Relaxed structures: Pnma SrZnO2(001) on R-3 CaSnO3(0001)

3 cells of SrZnO2(001) on 2 of CaSnO3(0001), with [100] along [1-210]; the film is strained by −4.7% and −5.0% in the plane and +3.1% along its normal. The learned potential PET-MAD placed the film on the substrate, for up to three pairs of terminations. DFT then relaxed up to 6 Å on each side of the interface, with the rest of the substrate held and the rest of the film rigid, and the same atoms of each slab alone.

The interface (16 Ca, 96 O, 16 Sn, 24 Sr and 24 Zn atoms), relaxed in r2SCAN+rVV10:
176
Lattice="5.5036 0 0 0 9.5325 0 0 0 56" pbc="T T F"
Ca 0.001 -0.001 6.704
Ca 2.753 4.766 6.704
O 3.435 0.041 7.372
O 1.07 1.768 7.374
O 3.75 2.955 7.375
O 0.683 4.807 7.372
O 3.822 6.534 7.374
O 0.999 7.722 7.375
Sn 0.001 3.176 8.396
Sn 2.753 7.942 8.396
Sn 2.752 1.588 8.611
Sn 0.001 6.354 8.611
O 4.527 1.83 9.68
O 1.655 3.001 9.682
O 4.83 4.697 9.683
O 1.775 6.596 9.68
O 4.407 7.768 9.682
O 2.079 9.463 9.683
Ca 2.753 4.765 10.631
Ca 0.001 9.531 10.631
Ca 0 3.178 11.509
Ca 2.752 7.944 11.509
O 3.876 0.171 12.446
O 0.962 1.324 12.446
O 3.418 3.271 12.446
O 1.124 4.937 12.446
O 3.713 6.091 12.446
O 0.666 8.037 12.446
Sn 2.752 1.589 13.42
Sn 0 6.355 13.42
Sn 0 0 13.8
Sn 2.752 4.766 13.8
O 1.79 0.264 14.773
O 4.379 1.418 14.773
O 2.086 3.084 14.773
O 4.542 5.031 14.773
O 1.628 6.184 14.773
O 4.838 7.85 14.773
Ca 0 3.178 15.71
Ca 2.752 7.944 15.71
Ca 2.752 1.589 16.594
Ca 0 6.355 16.594
O 0.666 1.683 17.531
O 3.876 3.348 17.531
O 0.962 4.502 17.531
O 3.418 6.449 17.531
O 1.124 8.114 17.531
O 3.713 9.268 17.531
Sn 0 0 18.504
Sn 2.752 4.766 18.504
Sn 0 3.178 18.885
Sn 2.752 7.944 18.885
O 4.838 1.495 19.858
O 1.79 3.442 19.858
O 4.379 4.596 19.858
O 2.086 6.261 19.858
O 4.542 8.208 19.858
O 1.628 9.362 19.858
Ca 2.747 1.578 20.797
Ca 5.502 6.37 20.846
Ca 2.733 4.762 21.63
Ca 0.016 0.003 21.658
O 3.439 0.078 22.556
O 1.065 1.741 22.641
O 0.961 7.708 22.622
O 3.714 3.022 22.719
O 3.859 6.448 22.684
O 0.781 4.816 22.822
Sn 2.783 7.95 23.67
Sn 5.484 3.151 23.816
Sn 2.765 1.565 23.901
Sn 0 6.382 24.014
O 1.758 6.704 24.921
O 2.288 9.465 24.938
O 4.423 1.843 25.044
O 1.614 2.818 24.968
O 4.407 7.773 24.982
Ca 2.6 4.732 25.067
O 4.849 4.748 25.108
Ca 0.25 0.019 25.52
O 1.872 4.743 27.204
O 0.796 1.454 27.284
O 0.742 7.992 27.251
Zn 1.321 3.109 27.964
Zn 1.3 6.362 27.982
Sr 4.036 1.557 28.109
Sr 4.127 4.728 28.138
Sr 3.994 7.898 28.053
Zn 1.242 9.471 28.288
O 2.711 3.092 29.419
O 2.703 6.376 29.416
O 2.72 9.487 29.449
O 5.43 3.177 29.497
O 5.42 6.285 29.495
O 5.369 9.495 29.673
Sr 1.348 4.73 30.846
Sr 1.308 1.572 30.903
Zn 4.057 3.134 30.876
Zn 4.05 6.33 30.869
Sr 1.3 7.886 30.911
Zn 4.006 9.488 30.964
O 3.749 4.731 31.933
O 3.732 1.572 31.981
O 3.731 7.882 31.988
O 1.03 3.142 32.847
O 1.03 6.32 32.847
O 1.03 9.497 32.847
Zn 0.748 1.554 33.925
Sr 3.468 3.137 33.902
Zn 0.748 4.732 33.925
Sr 3.468 6.315 33.902
Zn 0.748 7.909 33.925
Sr 3.468 9.492 33.902
O 4.864 1.539 35.254
O 4.864 4.716 35.254
O 4.864 7.894 35.254
O 2.111 1.543 35.379
O 2.111 4.721 35.379
O 2.111 7.898 35.379
Zn 3.499 1.554 36.706
Sr 0.715 3.138 36.731
Zn 3.499 4.731 36.706
Sr 0.715 6.316 36.731
Zn 3.499 7.909 36.706
Sr 0.715 9.493 36.731
O 3.782 3.141 37.786
O 3.782 6.319 37.786
O 3.782 9.496 37.786
O 0.988 1.536 38.684
O 0.988 4.714 38.684
O 0.988 7.891 38.684
Sr 4.063 1.541 39.739
Sr 4.063 4.718 39.739
Sr 4.063 7.896 39.739
Zn 1.278 3.122 39.762
Zn 1.278 6.3 39.762
Zn 1.278 9.477 39.762
O 2.667 3.136 41.087
O 2.667 6.313 41.087
O 2.667 9.491 41.087
O 5.42 3.132 41.221
O 5.42 6.309 41.221
O 5.42 9.487 41.221
Zn 4.029 3.124 42.544
Zn 4.029 6.301 42.544
Zn 4.029 9.479 42.544
Sr 1.31 1.54 42.569
Sr 1.31 4.717 42.569
Sr 1.31 7.894 42.569
O 3.739 1.537 43.622
O 3.739 4.715 43.622
O 3.739 7.892 43.622
O 1.029 3.128 44.496
O 1.029 6.306 44.496
O 1.029 9.483 44.496
Zn 0.692 1.539 45.548
Zn 0.692 4.716 45.548
Zn 0.692 7.894 45.548
Sr 3.396 3.128 45.599
Sr 3.396 6.306 45.599
Sr 3.396 9.483 45.599
O 4.81 1.539 46.86
O 4.81 4.716 46.86
O 4.81 7.894 46.86
O 2.004 1.541 47.081
O 2.004 4.718 47.081
O 2.004 7.896 47.081
Sr 0.566 3.128 48.295
Sr 0.566 6.306 48.295
Sr 0.566 9.483 48.295
Zn 3.412 1.541 48.435
Zn 3.412 4.718 48.435
Zn 3.412 7.896 48.435
O 3.818 3.129 49.302
O 3.818 6.306 49.302
O 3.818 9.484 49.302

The strained slab of Pnma SrZnO2(001) alone (48 O, 24 Sr and 24 Zn atoms), relaxed in r2SCAN+rVV10:
96
Lattice="5.5036 0 0 0 9.5325 0 0 0 35.84" pbc="T T F"
O 0.916 1.549 6.855
O 0.916 4.726 6.855
O 0.916 7.904 6.855
Zn 1.354 3.138 7.715
Zn 1.354 6.315 7.715
Zn 1.354 9.493 7.715
Sr 4.199 1.548 7.861
Sr 4.199 4.726 7.861
Sr 4.199 7.903 7.86
O 2.764 3.137 9.067
O 2.764 6.315 9.067
O 2.764 9.492 9.067
O 5.459 3.137 9.296
O 5.459 6.315 9.295
O 5.459 9.492 9.295
Sr 1.369 1.549 10.559
Zn 4.075 3.136 10.609
Sr 1.369 4.726 10.559
Zn 4.074 6.314 10.609
Sr 1.369 7.904 10.559
Zn 4.074 9.491 10.608
O 3.717 1.548 11.655
O 3.716 4.725 11.655
O 3.717 7.903 11.655
O 1.006 3.14 12.529
O 1.006 6.317 12.529
O 1.006 9.495 12.529
Zn 0.725 1.551 13.608
Sr 3.445 3.135 13.584
Zn 0.725 4.729 13.608
Sr 3.445 6.312 13.584
Zn 0.725 7.906 13.608
Sr 3.445 9.489 13.584
O 4.841 1.536 14.936
O 4.841 4.714 14.936
O 4.841 7.891 14.936
O 2.088 1.54 15.061
O 2.088 4.718 15.061
O 2.088 7.895 15.061
Zn 3.476 1.551 16.388
Sr 0.692 3.135 16.413
Zn 3.476 4.728 16.388
Sr 0.692 6.313 16.413
Zn 3.476 7.906 16.388
Sr 0.692 9.49 16.413
O 3.759 3.138 17.468
O 3.759 6.316 17.468
O 3.759 9.493 17.468
O 0.965 1.533 18.366
O 0.965 4.711 18.366
O 0.965 7.888 18.366
Sr 4.04 1.538 19.421
Zn 1.254 3.119 19.444
Sr 4.04 4.715 19.421
Zn 1.254 6.297 19.444
Sr 4.04 7.893 19.421
Zn 1.254 9.474 19.444
O 2.644 3.133 20.769
O 2.644 6.311 20.769
O 2.644 9.488 20.769
O 5.397 3.129 20.903
O 5.397 6.306 20.903
O 5.397 9.484 20.903
Zn 4.006 3.121 22.226
Zn 4.006 6.298 22.226
Zn 4.006 9.476 22.226
Sr 1.287 1.537 22.251
Sr 1.287 4.714 22.251
Sr 1.287 7.892 22.251
O 3.716 1.534 23.304
O 3.716 4.712 23.304
O 3.716 7.889 23.304
O 1.006 3.125 24.178
O 1.006 6.303 24.178
O 1.006 9.48 24.178
Zn 0.669 1.536 25.231
Zn 0.669 4.714 25.231
Zn 0.669 7.891 25.231
Sr 3.373 3.126 25.281
Sr 3.373 6.303 25.281
Sr 3.373 9.48 25.281
O 4.787 1.536 26.542
O 4.787 4.714 26.542
O 4.787 7.891 26.542
O 1.981 1.538 26.763
O 1.981 4.715 26.763
O 1.981 7.893 26.763
Sr 0.543 3.126 27.977
Sr 0.543 6.303 27.977
Sr 0.543 9.481 27.977
Zn 3.389 1.538 28.117
Zn 3.389 4.715 28.117
Zn 3.389 7.893 28.117
O 3.795 3.126 28.984
O 3.795 6.303 28.984
O 3.795 9.481 28.984
